Relaxed surfaces of InSn2V9 (P42/mmc)

Miller indices refer to the conventional cell with roughly a = 5.0 Å, c = 15.1 Å. A slab's termination, or an adsorbate's site, needn't be the most stable one. Unless it was free, the lattice is the bulk crystal's, which may come from another functional.

A (001) slab (4 In, 8 Sn and 36 V atoms, net moment 1.4 μB), relaxed in r2SCAN with the first 18 atoms held:
48
Lattice="7.0961 0 0 0 7.1407 0 0 0 29.6613" pbc="T T F"
V 6.95 0.044 12.315
V 3.402 3.614 12.315
V 0.757 2.707 13.54
V 4.306 6.278 13.54
V 2.485 0.873 13.603
Sn 5.17 1.789 13.572
V 6.033 4.444 13.603
Sn 1.622 5.359 13.572
V 3.386 3.525 14.831
V 6.934 7.095 14.831
V 4.287 0.873 16.058
Sn 1.602 1.789 16.089
V 6.014 2.707 16.121
V 0.739 4.444 16.058
Sn 5.15 5.359 16.089
V 2.466 6.278 16.121
V 6.918 0.044 17.346
V 3.37 3.614 17.346
V 7.058 0.166 7.443
Sn 5.121 1.937 8.292
Sn 1.787 5.319 8.277
V 2.476 0.863 8.686
V 0.778 2.697 8.685
V 6.149 4.536 8.663
V 4.426 6.387 8.704
V 3.391 3.538 9.742
V 6.962 7.111 9.744
V 4.355 0.868 10.961
V 0.81 4.443 10.963
V 2.522 6.25 11.043
In 1.661 1.778 11.119
V 6.06 2.678 11.054
In 5.199 5.331 11.108
In 1.563 5.349 18.543
In 5.121 1.761 18.553
V 0.702 2.679 18.618
V 4.26 6.248 18.607
V 2.414 0.872 18.698
V 5.965 4.439 18.701
V 3.358 3.54 19.917
V 6.929 7.108 19.919
V 4.171 0.966 20.998
V 5.894 2.817 20.957
V 0.748 4.433 20.976
V 2.446 6.267 20.976
Sn 1.436 1.749 21.384
Sn 5.198 5.507 21.369
V 3.262 3.737 22.218

A (001) slab (2 In, 4 Sn and 18 V atoms, net moment 0.2 μB), relaxed in r2SCAN with the first 8 atoms held:
24
Lattice="5.0335 0 0 -0.0315 5.0334 0 0 0 28.4365" pbc="T T F"
In 4.926 2.425 12.346
V 2.431 3.686 12.314
V 2.388 1.164 12.377
V 4.868 4.961 13.606
V 3.647 2.446 14.831
V 1.132 2.378 14.894
Sn 2.376 4.928 14.863
V 4.92 4.887 16.121
Sn 4.978 2.405 7.09
V 2.424 1.244 7.53
V 2.493 3.623 7.522
V 4.906 4.942 8.493
V 3.703 2.491 9.748
V 1.171 2.408 9.822
Sn 2.42 4.97 9.895
V 4.957 4.917 11.07
Sn 4.885 2.406 17.339
V 2.391 3.658 17.363
V 2.348 1.122 17.451
V 4.886 4.963 18.72
V 1.101 2.294 19.795
V 3.718 2.363 19.827
In 2.388 4.841 20.058
V 4.925 4.69 21.101

A (101) slab (6 In, 12 Sn and 54 V atoms, net moment 0.9 μB), relaxed in r2SCAN with the first 28 atoms held:
72
Lattice="5.0335 0 0 -0.0599 15.9473 0 0 0 28.4856" pbc="T T F"
V 4.999 4.36 11.64
V 2.431 0.397 11.673
V 1.149 13.56 12.046
V 3.67 13.482 12.081
V 4.913 6.734 12.487
V 2.448 10.697 12.455
Sn 2.421 7.935 12.86
Sn 4.913 15.91 12.855
V 4.965 9.14 13.225
V 2.403 5.173 13.263
V 1.186 2.392 13.628
V 3.701 2.311 13.672
V 2.423 15.476 14.034
V 4.891 11.505 14.082
In 4.94 4.738 14.447
In 2.394 12.712 14.447
V 4.93 13.919 14.811
V 2.365 9.948 14.859
V 1.147 7.166 15.222
V 3.661 7.085 15.265
V 2.445 4.303 15.631
V 4.916 0.337 15.669
Sn 2.426 1.542 16.034
Sn 4.908 9.514 16.038
V 4.968 2.742 16.407
V 2.34 14.726 16.439
V 1.117 11.942 16.813
V 3.639 11.864 16.847
V 3.776 15.001 7.501
V 1.115 15.112 7.571
Sn 2.449 9.633 7.781
V 2.422 12.45 7.754
Sn 4.954 1.657 7.887
V 4.947 8.487 8.033
V 2.385 6.877 8.542
V 4.973 10.826 8.484
V 3.651 3.87 8.985
V 1.144 3.923 9.069
V 2.461 1.167 9.195
V 4.91 13.125 9.273
In 4.908 6.297 9.618
In 2.446 14.33 9.792
V 2.395 11.552 10.035
V -0.048 15.562 10.013
V 1.155 8.79 10.341
V 3.691 8.742 10.424
V 2.42 5.92 10.825
V 4.95 1.947 10.869
Sn 2.465 3.129 11.323
Sn 4.939 11.138 11.27
V 4.862 5.109 17.246
V 2.422 9.101 17.266
Sn 2.37 6.343 17.542
Sn 4.883 14.31 17.584
V 4.917 7.524 17.987
V 2.439 3.561 18.07
V 3.696 0.711 18.537
V 1.167 0.756 18.451
V 4.852 9.849 18.835
V 2.401 13.858 18.864
In 4.989 3.178 19.267
In 2.344 11.035 19.314
V 4.887 12.374 19.548
V 2.341 8.225 19.623
V 3.678 5.508 19.783
V 1.184 5.622 19.883
V 2.471 2.635 20.347
V 4.834 14.617 20.336
Sn 4.843 7.823 20.829
V 4.92 1.017 20.865
V 2.327 13.126 21.125
Sn 2.329 15.85 21.074

A (102) slab (6 In, 12 Sn and 54 V atoms, net moment 0.5 μB), relaxed in r2SCAN with the first 26 atoms held:
72
Lattice="5.0335 0 0 -0.0284 18.2002 0 0 0 26.7545" pbc="T T F"
V 2.403 2.806 11.122
Sn 2.421 5.577 11.456
V 2.448 8.349 11.788
V 4.965 6.644 12.124
V 1.149 11.219 12.144
In 4.94 2.076 12.151
V 3.67 11.134 12.157
V 4.887 15.709 12.177
V 2.371 14.004 12.513
Sn 2.398 16.776 12.845
V 2.445 1.347 13.179
V 1.147 4.216 13.534
Sn 4.913 13.275 13.54
V 4.939 17.837 13.519
V 3.661 4.127 13.555
V 4.891 8.702 13.571
V 2.365 6.996 13.913
In 2.394 9.772 14.239
V 2.423 12.548 14.564
Sn 4.908 6.268 14.937
V 4.93 10.841 14.907
V 3.641 15.327 14.943
V 1.126 15.417 14.923
V 4.882 1.707 14.958
V 2.343 18.197 15.298
Sn 2.39 2.768 15.633
Sn 2.556 8.371 7.217
V 2.655 11.161 7.714
In 4.963 4.96 7.938
V 0.042 9.318 8.007
V 3.515 13.919 8.077
V 1.07 13.79 8.172
V 4.959 0.329 8.324
V 2.35 16.85 8.421
Sn 2.466 1.487 8.473
V 2.487 4.241 9.052
V 4.896 11.476 9.262
Sn 4.891 16.024 9.307
V 4.985 2.528 9.358
V 3.701 6.973 9.412
V 1.196 7.102 9.375
V 2.406 9.804 9.683
In 2.425 12.522 10.145
V 2.404 15.325 10.367
V 1.173 0.027 10.662
V 4.971 13.629 10.727
V 3.679 18.169 10.736
V 4.917 4.513 10.792
Sn 4.935 9.11 10.778
V 2.414 5.526 16.037
V 4.926 3.831 16.302
V 4.861 12.93 16.342
In 4.896 17.429 16.293
V 1.094 8.386 16.38
V 3.654 8.316 16.46
V 2.351 11.232 16.702
Sn 2.382 14.037 16.938
V 2.398 16.778 17.483
V 3.649 1.28 17.612
V 1.125 1.372 17.66
V 4.874 5.834 17.743
Sn 4.893 10.561 17.795
V 4.943 15.085 17.822
V 2.306 4.054 18.091
In 2.353 6.821 18.661
V 2.404 9.705 18.665
V 4.905 8.04 18.778
V 1.274 12.67 18.983
V 3.782 12.835 18.964
Sn 4.818 3.316 19.107
V 4.592 17.179 19.051
V 2.04 15.321 19.389

A (112) slab (8 In, 16 Sn and 72 V atoms), relaxed in r2SCAN:
96
Lattice="7.1407 0 0 0 16.741 0 0 0 26.846" pbc="T T F"
Sn 5.37 2.464 7.453
Sn 5.34 10.835 7.453
V 6.1 8.246 7.598
V 4.611 16.616 7.598
V 3.557 6.429 7.819
V 0.015 14.801 7.821
V 6.272 5.093 7.938
V 4.438 13.464 7.937
V 2.67 1.843 8.361
V 0.899 10.213 8.361
In 1.756 4.504 8.517
In 1.814 12.874 8.517
V 7.02 0.307 8.675
V 3.69 8.676 8.675
V 0.882 7.18 8.883
V 2.687 15.55 8.883
V 4.45 4.258 9.406
V 6.261 12.629 9.406
V 0.008 2.658 9.671
V 3.562 11.028 9.671
Sn 5.404 6.852 9.85
Sn 5.306 15.222 9.85
V 4.411 1.114 9.859
V 6.299 9.484 9.859
V 2.709 6.475 10.447
V 0.861 14.846 10.447
Sn 1.767 0.734 10.768
V 7.124 4.913 10.768
Sn 1.803 9.105 10.768
V 3.587 13.284 10.768
V 2.677 3.352 10.981
V 0.893 11.722 10.981
V 6.271 0.428 11.601
V 4.439 8.799 11.601
In 5.339 3.024 11.805
In 5.372 11.395 11.805
V 0.104 7.201 11.878
V 3.466 15.571 11.878
V 4.438 5.63 12.136
V 6.273 14.001 12.136
V 0.864 2.672 12.623
V 2.706 11.042 12.623
V 3.602 1.11 12.89
Sn 1.804 5.276 12.888
V 7.109 9.48 12.89
Sn 1.766 13.647 12.888
V 2.708 7.907 13.157
V 0.862 16.277 13.157
V 6.278 4.953 13.689
V 4.432 13.324 13.689
V 3.538 3.38 13.956
Sn 5.374 7.584 13.958
V 0.032 11.75 13.957
Sn 5.336 15.954 13.958
V 6.276 1.818 14.223
V 4.434 10.189 14.223
V 0.867 7.23 14.71
V 2.702 15.601 14.71
In 1.802 1.466 15.041
V 3.674 5.659 14.969
In 1.768 9.836 15.041
V 7.036 14.03 14.968
V 0.869 4.062 15.245
V 2.701 12.432 15.245
V 4.463 1.138 15.865
V 6.247 9.508 15.865
Sn 5.373 3.756 16.078
V 3.554 7.947 16.078
Sn 5.337 12.126 16.078
V 0.016 16.317 16.078
V 6.279 6.385 16.399
V 4.431 14.755 16.399
V 2.729 3.376 16.987
Sn 1.834 6.009 16.996
V 0.841 11.746 16.987
Sn 1.736 14.379 16.996
V 7.133 1.832 17.175
V 3.578 10.202 17.175
V 2.69 0.231 17.44
V 0.879 8.602 17.44
V 4.452 5.681 17.963
V 6.258 14.051 17.963
V 0.12 4.184 18.171
V 3.45 12.554 18.171
In 5.326 8.356 18.329
In 5.385 16.727 18.329
V 4.469 2.647 18.485
V 6.241 11.018 18.485
V 2.702 7.767 18.908
V 0.868 16.138 18.909
V 7.128 6.431 19.027
V 3.585 14.8 19.025
V 2.53 4.614 19.248
V 1.04 12.985 19.248
Sn 1.77 2.026 19.393
Sn 1.8 10.396 19.393
